Relaxed structures: Fm-3m PbSe(100) on P63cm YInO3(10-10)

4 cells of PbSe(100) on 1 of YInO3(10-10), with [001] along [1-210]; the film is strained by +2.1% and −0.2% in the plane and +0.0% along its normal. The learned potential PET-MAD placed the film on the substrate, for up to three pairs of terminations. DFT then relaxed up to 6 Å on each side of the interface, with the rest of the substrate held and the rest of the film rigid, and the same atoms of each slab alone.

The interface (24 In, 72 O, 32 Pb, 32 Se and 24 Y atoms), relaxed in r2SCAN+rVV10:
184
Lattice="6.2753 0 0 0 12.2627 0 0 0 57.6" pbc="T T F"
O 1.78 0.902 6.789
O 6.059 3.372 6.844
O 4.501 7.035 6.787
O 0.222 9.507 6.844
In 1.829 2.915 6.999
O 2.108 4.929 7.015
In 4.45 9.046 6.997
O 4.168 11.06 7.012
Y 6.204 5.663 7.087
Y 0.073 11.796 7.087
Y 3.153 0.065 8.629
Y 3.123 6.197 8.629
O 5.403 0.773 8.674
O 3.108 2.478 8.7
In 5.172 2.873 8.653
O 0.874 6.904 8.672
O 3.17 8.61 8.698
In 1.104 9.005 8.652
O 5.02 5.004 8.777
O 1.257 11.135 8.778
O 2.168 4.977 10.345
O 4.108 11.108 10.346
In 2.075 2.879 10.516
O 6.245 3.198 10.481
In 4.2 9.011 10.515
O 0.031 9.33 10.481
Y 6.27 5.757 10.551
Y 0.006 11.888 10.55
O 2.009 0.809 10.679
O 4.267 6.94 10.677
O 5.138 0.8 12.159
O 1.138 6.931 12.159
In 5.229 2.879 12.318
O 3.138 3.226 12.318
Y 3.138 5.758 12.318
In 1.046 9.011 12.318
O 3.138 9.357 12.318
Y 3.138 11.889 12.318
O 5.316 4.981 12.469
O 0.959 11.112 12.469
Y 0 0.061 14.13
O 2.275 0.8 14.13
O 0 2.484 14.13
In 2.092 2.879 14.13
O 1.918 4.981 14.13
Y 0 6.193 14.13
O 4 6.931 14.13
O 0 8.615 14.13
In 4.183 9.011 14.13
O 4.357 11.112 14.13
O 5.316 4.981 15.79
O 0.959 11.112 15.79
In 5.229 2.879 15.941
O 3.138 3.226 15.941
Y 3.138 5.758 15.941
In 1.046 9.011 15.941
O 3.138 9.357 15.941
Y 3.138 11.889 15.941
O 5.138 0.8 16.1
O 1.138 6.931 16.1
O 2 0.8 17.594
O 4.275 6.931 17.594
In 2.092 2.879 17.752
O 0 3.226 17.753
Y 0 5.758 17.753
In 4.184 9.011 17.752
O 0 9.357 17.753
Y 0 11.889 17.753
O 2.179 4.981 17.903
O 4.097 11.112 17.903
Y 3.138 0.061 19.564
O 5.413 0.8 19.564
O 3.138 2.484 19.564
In 5.23 2.879 19.564
O 5.056 4.981 19.564
Y 3.138 6.193 19.564
O 0.862 6.931 19.564
O 3.138 8.615 19.564
In 1.046 9.011 19.564
O 1.22 11.112 19.564
O 2.179 4.981 21.225
O 4.097 11.112 21.225
In 2.092 2.879 21.376
O 0 3.226 21.376
Y 0 5.758 21.376
In 4.184 9.011 21.376
O 0 9.357 21.376
Y 0 11.889 21.376
O 2 0.8 21.535
O 4.275 6.931 21.535
O 5.141 0.817 23.017
O 1.134 6.948 23.017
Y 3.14 5.754 23.14
Y 3.135 11.885 23.14
In 5.234 2.89 23.205
O 3.133 3.201 23.197
In 1.041 9.021 23.205
O 3.142 9.332 23.196
O 5.31 4.984 23.336
O 0.965 11.115 23.336
O 1.906 4.968 24.916
O 4.369 11.1 24.916
Y 6.251 0.091 24.999
O 2.257 0.784 24.985
O 0.005 2.516 25.032
In 2.108 2.868 25.049
Y 0.024 6.222 24.999
O 4.018 6.915 24.985
O 6.27 8.647 25.032
In 4.167 8.999 25.049
Y 3.138 5.679 26.61
Y 3.137 11.81 26.61
O 5.357 5.067 26.709
O 0.918 11.198 26.708
O 4.994 0.816 26.84
O 3.145 3.337 26.82
O 1.281 6.948 26.84
O 3.13 9.469 26.819
In 5.235 2.936 26.863
In 1.04 9.067 26.862
Pb 0.107 5.979 28.796
Pb 6.168 12.11 28.796
Se 0.07 2.87 29.271
Se 6.207 9.002 29.271
Pb 3.004 2.887 29.451
Se 3.212 5.887 29.48
Pb 3.272 9.018 29.452
Se 3.067 12.019 29.479
Se 3.106 2.865 32.449
Se 3.175 8.997 32.449
Pb 6.202 2.883 32.523
Se 0.025 5.926 32.462
Pb 3.105 5.935 32.477
Pb 0.033 9.014 32.525
Se 0.007 12.058 32.463
Pb 3.076 12.066 32.477
Pb 3.133 2.87 35.511
Se 6.27 2.87 35.511
Se 3.133 5.935 35.511
Pb 6.27 5.935 35.511
Pb 3.133 9.001 35.511
Se 6.27 9.001 35.511
Se 3.133 12.067 35.511
Pb 6.27 12.067 35.511
Se 3.133 2.87 38.582
Pb 6.27 2.87 38.582
Pb 3.133 5.935 38.582
Se 6.27 5.935 38.582
Se 3.133 9.001 38.582
Pb 6.27 9.001 38.582
Pb 3.133 12.067 38.582
Se 6.27 12.067 38.582
Pb 3.133 2.87 41.654
Se 6.27 2.87 41.654
Se 3.133 5.935 41.654
Pb 6.27 5.935 41.654
Pb 3.133 9.001 41.654
Se 6.27 9.001 41.654
Se 3.133 12.067 41.654
Pb 6.27 12.067 41.654
Se 3.133 2.87 44.725
Pb 6.27 2.87 44.725
Pb 3.133 5.935 44.725
Se 6.27 5.935 44.725
Se 3.133 9.001 44.725
Pb 6.27 9.001 44.725
Pb 3.133 12.067 44.725
Se 6.27 12.067 44.725
Se 0.002 2.858 47.92
Pb 3.14 2.863 47.94
Pb 0.003 5.929 47.94
Se 3.139 5.924 47.92
Se 0.002 8.99 47.92
Pb 3.14 8.994 47.94
Pb 0.003 12.06 47.94
Se 3.139 12.056 47.92
Se 3.142 2.861 50.824
Pb 6.258 2.873 50.787
Se 0.004 5.927 50.824
Pb 3.12 5.939 50.787
Se 3.142 8.992 50.824
Pb 6.258 9.004 50.787
Se 0.004 12.058 50.824
Pb 3.12 12.07 50.787

The strained slab of Fm-3m PbSe(100) alone (32 Pb and 32 Se atoms), relaxed in r2SCAN+rVV10:
64
Lattice="6.2753 0 0 0 12.2627 0 0 0 34.56" pbc="T T F"
Se 0.077 2.861 6.57
Pb 3.026 2.854 6.627
Se 3.215 5.927 6.569
Pb 6.162 5.921 6.626
Se 0.083 8.992 6.57
Pb 3.032 8.988 6.625
Se 3.219 12.059 6.57
Pb 6.17 12.052 6.626
Se 3.172 2.86 9.517
Pb 6.266 2.857 9.492
Se 0.036 5.926 9.515
Pb 3.129 5.923 9.492
Se 3.175 8.992 9.516
Pb 6.269 8.989 9.493
Se 0.037 12.057 9.517
Pb 3.131 12.055 9.493
Pb 3.13 2.86 12.673
Se 6.267 2.86 12.673
Se 3.13 5.926 12.673
Pb 6.267 5.926 12.673
Pb 3.13 8.991 12.673
Se 6.267 8.991 12.673
Se 3.13 12.057 12.673
Pb 6.267 12.057 12.673
Se 3.13 2.86 15.744
Pb 6.267 2.86 15.744
Pb 3.13 5.926 15.744
Se 6.267 5.926 15.744
Se 3.13 8.991 15.744
Pb 6.267 8.991 15.744
Pb 3.13 12.057 15.744
Se 6.267 12.057 15.744
Pb 3.13 2.86 18.816
Se 6.267 2.86 18.816
Se 3.13 5.926 18.816
Pb 6.267 5.926 18.816
Pb 3.13 8.991 18.816
Se 6.267 8.991 18.816
Se 3.13 12.057 18.816
Pb 6.267 12.057 18.816
Se 3.13 2.86 21.887
Pb 6.267 2.86 21.887
Pb 3.13 5.926 21.887
Se 6.267 5.926 21.887
Se 3.13 8.991 21.887
Pb 6.267 8.991 21.887
Pb 3.13 12.057 21.887
Se 6.267 12.057 21.887
Se 6.274 2.849 25.082
Pb 3.138 2.854 25.102
Pb 0 5.919 25.102
Se 3.136 5.915 25.082
Pb 3.138 8.985 25.102
Se 6.274 8.98 25.082
Se 3.136 12.046 25.082
Pb 0 12.051 25.102
Pb 6.255 2.863 27.949
Pb 3.117 5.929 27.949
Pb 6.255 8.995 27.949
Pb 3.117 12.06 27.949
Se 3.139 2.852 27.986
Se 0.001 5.917 27.986
Se 3.139 8.983 27.986
Se 0.001 12.049 27.986

The interface (24 In, 72 O, 32 Pb, 32 Se and 24 Y atoms), relaxed in r2SCAN+rVV10:
184
Lattice="6.2753 0 0 0 12.2627 0 0 0 57.6" pbc="T T F"
O 6.052 2.427 6.826
O 1.762 4.937 6.806
O 0.228 8.56 6.822
O 4.513 11.066 6.804
O 2.142 0.913 6.967
In 1.819 2.919 6.972
O 4.137 7.045 6.965
In 4.459 9.051 6.972
Y 6.236 0.172 7.074
Y 0.041 6.306 7.076
O 5.317 5.012 8.524
O 0.959 11.144 8.524
In 5.152 2.899 8.63
Y 3.147 5.759 8.6
In 1.123 9.031 8.63
Y 3.128 11.89 8.601
O 3.095 3.286 8.673
O 3.182 9.418 8.672
O 5.113 0.788 8.87
O 1.164 6.92 8.871
O 2.005 0.805 10.319
O 4.271 6.937 10.318
In 2.071 2.882 10.489
O 6.238 3.218 10.45
Y 6.274 5.733 10.519
In 4.205 9.013 10.489
O 0.038 9.351 10.451
Y 0.001 11.864 10.519
O 2.175 4.975 10.638
O 4.102 11.105 10.639
Y 3.138 0.061 12.292
O 5.413 0.8 12.292
O 3.138 2.484 12.292
In 5.23 2.879 12.292
O 5.056 4.981 12.292
Y 3.138 6.193 12.292
O 0.862 6.931 12.292
O 3.138 8.615 12.292
In 1.046 9.011 12.292
O 1.22 11.112 12.292
O 2.179 4.981 13.953
O 4.097 11.112 13.953
In 2.092 2.879 14.104
O 0 3.226 14.104
Y 0 5.758 14.104
In 4.184 9.011 14.104
O 0 9.357 14.104
Y 0 11.889 14.104
O 2 0.8 14.262
O 4.275 6.931 14.262
O 5.138 0.8 15.756
O 1.138 6.931 15.756
In 5.229 2.879 15.915
O 3.138 3.226 15.915
Y 3.138 5.758 15.915
In 1.046 9.011 15.915
O 3.138 9.357 15.915
Y 3.138 11.889 15.915
O 5.316 4.981 16.066
O 0.959 11.112 16.066
Y 0 0.061 17.727
O 2.275 0.8 17.727
O 0 2.484 17.727
In 2.092 2.879 17.727
O 1.918 4.981 17.727
Y 0 6.193 17.727
O 4 6.931 17.727
O 0 8.615 17.727
In 4.183 9.011 17.727
O 4.357 11.112 17.727
O 5.316 4.981 19.388
O 0.959 11.112 19.388
In 5.229 2.879 19.538
O 3.138 3.226 19.538
Y 3.138 5.758 19.538
In 1.046 9.011 19.538
O 3.138 9.357 19.538
Y 3.138 11.889 19.538
O 5.138 0.8 19.697
O 1.138 6.931 19.697
O 2 0.8 21.191
O 4.275 6.931 21.191
In 2.092 2.879 21.35
O 0 3.226 21.35
Y 0 5.758 21.35
In 4.184 9.011 21.35
O 0 9.357 21.35
Y 0 11.889 21.35
O 2.179 4.981 21.5
O 4.097 11.112 21.5
Y 3.135 0.081 23.113
O 5.404 0.815 23.138
Y 3.141 6.212 23.113
O 0.871 6.946 23.138
O 3.123 2.49 23.179
In 5.226 2.89 23.18
O 5.067 4.984 23.167
O 3.153 8.621 23.179
In 1.05 9.021 23.18
O 1.209 11.115 23.166
O 2.17 4.952 24.744
O 4.106 11.084 24.743
In 2.093 2.858 25.037
O 6.273 3.187 25.006
Y 0.032 5.775 24.968
In 4.183 8.99 25.037
O 0.003 9.319 25.006
Y 6.244 11.907 24.968
O 2.004 0.778 25.103
O 4.272 6.909 25.103
O 5.012 0.786 26.569
Y 3.171 5.685 26.577
O 1.264 6.917 26.57
Y 3.105 11.816 26.576
In 5.208 2.85 26.828
O 3.113 3.319 26.827
In 1.069 8.981 26.828
O 3.163 9.451 26.827
O 5.329 5.018 26.873
O 0.948 11.149 26.873
Pb 6.228 5.86 28.864
Pb 0.051 11.99 28.864
Se 0.001 2.85 29.27
Se 0.006 8.981 29.271
Pb 2.947 2.902 29.408
Se 3.226 5.99 29.45
Pb 3.331 9.033 29.409
Se 3.059 12.122 29.449
Se 3.104 2.877 32.433
Se 0.037 5.935 32.434
Se 3.193 9.009 32.433
Se 0.017 12.067 32.436
Pb 6.19 2.861 32.505
Pb 3.086 5.939 32.464
Pb 0.039 8.992 32.509
Pb 3.071 12.07 32.464
Pb 3.136 2.871 35.492
Se 6.274 2.871 35.492
Se 3.136 5.936 35.492
Pb 6.274 5.936 35.492
Pb 3.136 9.002 35.492
Se 6.274 9.002 35.492
Se 3.136 12.068 35.492
Pb 6.274 12.068 35.492
Se 3.136 2.871 38.564
Pb 6.274 2.871 38.564
Pb 3.136 5.936 38.564
Se 6.274 5.936 38.564
Se 3.136 9.002 38.564
Pb 6.274 9.002 38.564
Pb 3.136 12.068 38.564
Se 6.274 12.068 38.564
Pb 3.136 2.871 41.635
Se 6.274 2.871 41.635
Se 3.136 5.936 41.635
Pb 6.274 5.936 41.635
Pb 3.136 9.002 41.635
Se 6.274 9.002 41.635
Se 3.136 12.068 41.635
Pb 6.274 12.068 41.635
Se 3.136 2.871 44.706
Pb 6.274 2.871 44.706
Pb 3.136 5.936 44.706
Se 6.274 5.936 44.706
Se 3.136 9.002 44.706
Pb 6.274 9.002 44.706
Pb 3.136 12.068 44.706
Se 6.274 12.068 44.706
Se 0.005 2.86 47.901
Pb 3.144 2.864 47.921
Pb 0.006 5.93 47.921
Se 3.143 5.925 47.901
Se 0.005 8.991 47.901
Pb 3.144 8.996 47.921
Pb 0.006 12.061 47.921
Se 3.143 12.057 47.901
Se 3.145 2.862 50.806
Pb 6.261 2.874 50.768
Se 0.007 5.928 50.806
Pb 3.123 5.94 50.768
Se 3.145 8.994 50.806
Pb 6.261 9.005 50.768
Se 0.007 12.059 50.806
Pb 3.123 12.071 50.768

The interface (24 In, 72 O, 32 Pb, 32 Se and 24 Y atoms), relaxed in r2SCAN+rVV10:
184
Lattice="6.2753 0 0 0 12.2627 0 0 0 57.6" pbc="T T F"
O 5.228 4.878 6.783
O 1.048 11.01 6.782
O 2.921 3.334 6.855
O 3.358 9.468 6.853
O 4.954 0.848 7.043
In 4.972 2.863 7.002
O 1.327 6.981 7.042
In 1.307 8.996 7.002
Y 3.131 5.629 7.097
Y 3.145 11.763 7.098
O 2.01 0.744 8.538
O 4.266 6.876 8.536
Y 6.27 5.746 8.644
Y 0.005 11.876 8.644
In 2.024 2.843 8.656
O 6.24 3.187 8.717
In 4.252 8.974 8.654
O 0.037 9.319 8.718
O 2.148 4.976 8.919
O 4.128 11.107 8.918
O 5.41 0.811 10.52
O 3.102 2.491 10.485
In 5.206 2.884 10.529
O 5.061 4.984 10.499
O 0.866 6.943 10.519
O 3.176 8.622 10.484
In 1.071 9.016 10.529
O 1.215 11.115 10.5
Y 3.141 0.08 10.55
Y 3.135 6.211 10.55
O 2.179 4.981 12.174
O 4.097 11.112 12.174
In 2.092 2.879 12.325
O 0 3.226 12.325
Y 0 5.758 12.325
In 4.184 9.011 12.325
O 0 9.357 12.325
Y 0 11.889 12.325
O 2 0.8 12.483
O 4.275 6.931 12.483
O 5.138 0.8 13.977
O 1.138 6.931 13.977
In 5.229 2.879 14.136
O 3.138 3.226 14.136
Y 3.138 5.758 14.136
In 1.046 9.011 14.136
O 3.138 9.357 14.136
Y 3.138 11.889 14.136
O 5.316 4.981 14.287
O 0.959 11.112 14.287
Y 0 0.061 15.948
O 2.275 0.8 15.948
O 0 2.484 15.948
In 2.092 2.879 15.948
O 1.918 4.981 15.948
Y 0 6.193 15.948
O 4 6.931 15.948
O 0 8.615 15.948
In 4.183 9.011 15.948
O 4.357 11.112 15.948
O 5.316 4.981 17.608
O 0.959 11.112 17.608
In 5.229 2.879 17.759
O 3.138 3.226 17.759
Y 3.138 5.758 17.759
In 1.046 9.011 17.759
O 3.138 9.357 17.759
Y 3.138 11.889 17.759
O 5.138 0.8 17.918
O 1.138 6.931 17.918
O 2 0.8 19.412
O 4.275 6.931 19.412
In 2.092 2.879 19.571
O 0 3.226 19.571
Y 0 5.758 19.571
In 4.184 9.011 19.571
O 0 9.357 19.571
Y 0 11.889 19.571
O 2.179 4.981 19.721
O 4.097 11.112 19.721
Y 3.138 0.061 21.382
O 5.413 0.8 21.382
O 3.138 2.484 21.382
In 5.23 2.879 21.382
O 5.056 4.981 21.382
Y 3.138 6.193 21.382
O 0.862 6.931 21.382
O 3.138 8.615 21.382
In 1.046 9.011 21.382
O 1.22 11.112 21.382
O 2.174 4.964 23.028
O 4.101 11.095 23.028
Y 6.274 5.744 23.149
Y 0.001 11.875 23.149
In 2.086 2.872 23.214
O 6.26 3.228 23.208
In 4.189 9.003 23.214
O 0.015 9.36 23.208
O 2.003 0.799 23.345
O 4.272 6.931 23.345
O 5.132 0.822 24.787
O 1.144 6.954 24.786
O 3.123 3.252 25.04
Y 3.119 5.744 25.007
O 3.152 9.383 25.04
Y 3.156 11.876 25.008
In 5.221 2.906 25.053
O 5.309 5.005 25.127
In 1.054 9.038 25.052
O 0.966 11.136 25.127
Y 0.023 0.168 26.606
Y 6.252 6.299 26.605
O 2.252 0.796 26.734
O 4.023 6.928 26.733
O 6.268 2.473 26.822
O 1.843 5.037 26.81
O 0.007 8.604 26.822
O 4.433 11.168 26.81
In 2.079 2.92 26.876
In 4.197 9.052 26.875
Pb 3.042 6.028 28.797
Pb 3.234 12.159 28.797
Se 3.186 2.985 29.287
Se 3.093 9.116 29.288
Pb 6.123 2.961 29.46
Se 6.181 6.069 29.476
Pb 0.154 9.093 29.461
Se 0.1 12.201 29.477
Se 6.242 2.981 32.45
Se 0.046 9.112 32.45
Pb 3.054 2.993 32.525
Se 3.141 6.034 32.466
Pb 6.202 6.052 32.476
Pb 3.173 9.124 32.528
Se 3.178 12.166 32.464
Pb 6.231 12.183 32.478
Se 3.133 2.98 35.514
Pb 6.271 2.98 35.514
Pb 3.133 6.046 35.514
Se 6.271 6.046 35.514
Se 3.133 9.111 35.514
Pb 6.271 9.111 35.514
Pb 3.133 12.177 35.514
Se 6.271 12.177 35.514
Pb 3.133 2.98 38.586
Se 6.271 2.98 38.586
Se 3.133 6.046 38.586
Pb 6.271 6.046 38.586
Pb 3.133 9.111 38.586
Se 6.271 9.111 38.586
Se 3.133 12.177 38.586
Pb 6.271 12.177 38.586
Se 3.133 2.98 41.657
Pb 6.271 2.98 41.657
Pb 3.133 6.046 41.657
Se 6.271 6.046 41.657
Se 3.133 9.111 41.657
Pb 6.271 9.111 41.657
Pb 3.133 12.177 41.657
Se 6.271 12.177 41.657
Pb 3.133 2.98 44.728
Se 6.271 2.98 44.728
Se 3.133 6.046 44.728
Pb 6.271 6.046 44.728
Pb 3.133 9.111 44.728
Se 6.271 9.111 44.728
Se 3.133 12.177 44.728
Pb 6.271 12.177 44.728
Pb 0.003 2.974 47.943
Se 3.139 2.969 47.923
Se 0.002 6.035 47.923
Pb 3.141 6.039 47.943
Pb 0.003 9.105 47.943
Se 3.139 9.1 47.923
Se 0.002 12.166 47.923
Pb 3.141 12.171 47.943
Se 0.004 2.971 50.828
Pb 3.12 2.983 50.79
Se 3.142 6.037 50.828
Pb 6.258 6.049 50.79
Se 0.004 9.103 50.828
Pb 3.12 9.115 50.79
Se 3.142 12.169 50.828
Pb 6.258 12.18 50.79
